Relaxed surfaces of La4FN3 (R-3m)

Miller indices refer to the conventional cell with roughly a = 3.7 Å, c = 37.1 Å. A slab's termination, or an adsorbate's site, needn't be the most stable one. Unless it was free, the lattice is the bulk crystal's, which may come from another functional.

A (0001) slab (1 F, 4 La and 3 N atoms), relaxed in r2SCAN with the first 4 atoms held:
8
Lattice="3.7273 0 0 -1.8637 3.228 0 0 0 26.1999" pbc="T T F"
N 0 2.152 10.741
La 0 0 12.46
N 1.864 1.076 13.949
La 0 2.152 15.438
F 0 0 8.217
La 1.864 1.076 9.465
N 0 0 17.242
La 1.864 1.076 18.351
